Relaxed structures: R-3c LaCuO3(01-12) on P63/mcm Nb5N6(10-10)

2 cells of LaCuO3(01-12) on 1 of Nb5N6(10-10), with [2-1-10] along [1-210]; the film is strained by −3.8% and −4.9% in the plane and +4.9% along its normal. The learned potential PET-MAD placed the film on the substrate, for up to three pairs of terminations. DFT then relaxed up to 6 Å on each side of the interface, with the rest of the substrate held and the rest of the film rigid, and the same atoms of each slab alone.

The interface (12 Cu, 12 La, 36 N, 30 Nb and 36 O atoms), relaxed in r2SCAN+rVV10:
126
Lattice="5.1997 0 0 0 10.3869 0 0 0 38.4" pbc="T T F"
N 0.76 1.29 6.73
Nb 4.505 2.599 6.75
N 0.76 3.904 6.731
N 4.444 6.483 6.735
N 4.44 9.1 6.735
Nb 0.694 7.793 6.754
Nb 5.198 0.007 7.979
Nb 0.002 5.193 7.979
N 3.504 1.284 8.125
Nb 1.766 2.598 8.098
N 3.503 3.911 8.125
N 1.696 6.478 8.129
Nb 3.435 7.793 8.098
N 1.696 9.105 8.129
N 0.927 1.284 9.589
N 0.924 3.911 9.588
N 4.273 6.478 9.588
N 4.274 9.103 9.589
Nb 2.6 0 9.675
Nb 4.384 2.596 9.671
Nb 2.604 5.19 9.672
Nb 0.816 7.791 9.671
N 3.448 1.268 11.125
Nb 1.713 2.598 11.143
N 3.452 3.927 11.126
N 1.754 6.463 11.124
Nb 3.488 7.791 11.144
N 1.747 9.121 11.125
Nb 2.6 0 12.63
Nb 4.356 2.597 12.59
Nb 2.6 5.193 12.63
Nb 0.843 7.79 12.59
N 0.885 1.266 12.662
N 0.885 3.927 12.662
N 4.315 6.46 12.662
N 4.315 9.12 12.662
N 3.504 1.266 14.104
N 3.499 3.929 14.107
N 1.697 6.455 14.099
N 1.699 9.125 14.103
Nb 1.779 2.598 14.179
Nb 5.193 5.188 14.156
Nb 3.418 7.788 14.161
Nb 5.194 10.376 14.167
N 0.853 1.266 15.614
N 0.886 3.92 15.632
N 4.341 6.458 15.601
N 4.323 9.122 15.6
Nb 4.332 2.602 15.666
Nb 0.859 7.796 15.656
Nb 1.866 2.597 17.132
Nb 0.032 5.187 17.147
Nb 3.339 7.807 17.058
Nb 5.166 0.015 17.175
N 3.597 1.301 17.261
N 3.586 3.887 17.334
N 1.599 6.516 17.279
N 1.593 9.058 17.348
N 0.962 1.198 18.382
N 4.216 6.434 18.356
N 4.123 9.171 18.416
N 1.029 4.009 18.488
Nb 2.693 5.197 18.936
Nb 0.487 7.805 18.884
Nb 4.729 2.574 18.987
Nb 2.612 0.017 19.159
O 2.981 1.924 19.67
O 1.959 6.645 19.964
O 1.148 9.418 19.972
O 3.83 4.356 20.122
O 0.235 2.203 20.701
O 4.831 7.507 20.693
O 3.341 10.087 20.886
Cu 0.038 0.269 21.028
Cu 2.236 2.951 21.057
Cu 2.964 8.008 21.059
Cu 0.207 5.773 21.189
O 1.31 4.407 21.718
O 2.828 2.671 22.909
O 0.057 0.324 23.003
O 2.529 8.075 22.975
O 4.934 5.745 23.086
La 0.021 2.973 23.237
La 0.02 8.185 23.319
La 2.636 0.322 23.357
La 2.558 5.58 23.383
O 1.042 1.859 25.137
O 1.484 4.414 25.071
Cu 5.191 0.323 25.231
Cu 2.575 2.892 25.215
O 4.086 3.969 25.212
Cu 5.146 5.509 25.236
O 1.038 7.028 25.171
O 4.1 9.178 25.213
O 1.508 9.629 25.171
O 3.642 1.361 25.334
Cu 2.567 8.101 25.256
O 3.639 6.596 25.415
O 0.042 0.282 27.274
La 2.554 0.271 27.267
O 2.466 2.893 27.275
La 5.14 2.867 27.264
O 0.042 5.476 27.274
La 2.554 5.465 27.267
O 2.466 8.087 27.275
La 5.14 8.06 27.264
Cu 5.155 0.259 29.34
O 4.083 1.796 29.32
Cu 2.541 2.857 29.34
O 3.613 4.394 29.328
Cu 5.155 5.453 29.34
O 4.083 6.99 29.32
Cu 2.541 8.051 29.34
O 3.613 9.587 29.328
O 1.494 1.316 29.433
O 1.005 3.915 29.443
O 1.494 6.51 29.433
O 1.005 9.108 29.443
La 2.573 0.221 31.219
La 5.118 2.815 31.22
La 2.573 5.415 31.219
La 5.118 8.009 31.22
O 5.066 0.278 31.685
O 2.633 2.866 31.685
O 5.066 5.471 31.685
O 2.633 8.06 31.685

The strained slab of R-3c LaCuO3(01-12) alone (12 Cu, 12 La and 36 O atoms), relaxed in r2SCAN+rVV10:
60
Lattice="5.1997 0 0 0 10.3869 0 0 0 24" pbc="T T F"
Cu 5.164 0.318 6.741
Cu 2.564 2.915 6.741
Cu 5.164 5.511 6.741
Cu 2.564 8.108 6.741
O 1.299 1.581 7.05
O 3.904 1.656 7.032
O 3.825 4.252 7.033
O 1.299 6.774 7.05
O 3.904 6.849 7.032
O 3.825 9.445 7.033
O 1.23 4.178 7.052
O 1.23 9.371 7.052
La 2.562 0.319 8.761
La 5.165 2.916 8.761
La 2.562 5.512 8.761
La 5.165 8.109 8.761
O 5.125 0.31 9.055
O 2.602 2.9 9.055
O 5.125 5.503 9.055
O 2.602 8.093 9.055
Cu 5.17 0.301 10.931
O 1.012 1.85 10.93
Cu 2.556 2.898 10.932
O 1.516 4.448 10.921
Cu 5.17 5.494 10.931
O 1.012 7.043 10.93
Cu 2.556 8.092 10.932
O 1.516 9.641 10.921
O 3.638 1.372 11.05
O 4.09 3.967 11.037
O 3.638 6.566 11.05
O 4.09 9.16 11.037
O 0.052 0.283 12.894
La 2.565 0.272 12.887
O 2.477 2.894 12.895
La 5.151 2.868 12.884
O 0.052 5.477 12.894
La 2.565 5.466 12.887
O 2.477 8.088 12.895
La 5.151 8.062 12.884
O 4.094 1.797 14.94
O 3.624 4.395 14.947
O 4.094 6.991 14.94
O 3.624 9.588 14.947
Cu 5.165 0.261 14.96
Cu 2.551 2.858 14.96
Cu 5.165 5.454 14.96
Cu 2.551 8.052 14.96
O 1.505 1.318 15.053
O 1.016 3.916 15.063
O 1.505 6.511 15.053
O 1.016 9.109 15.063
La 2.584 0.223 16.839
La 5.129 2.816 16.84
La 2.584 5.416 16.839
La 5.129 8.01 16.84
O 5.077 0.279 17.305
O 2.644 2.868 17.305
O 5.077 5.473 17.305
O 2.644 8.061 17.305
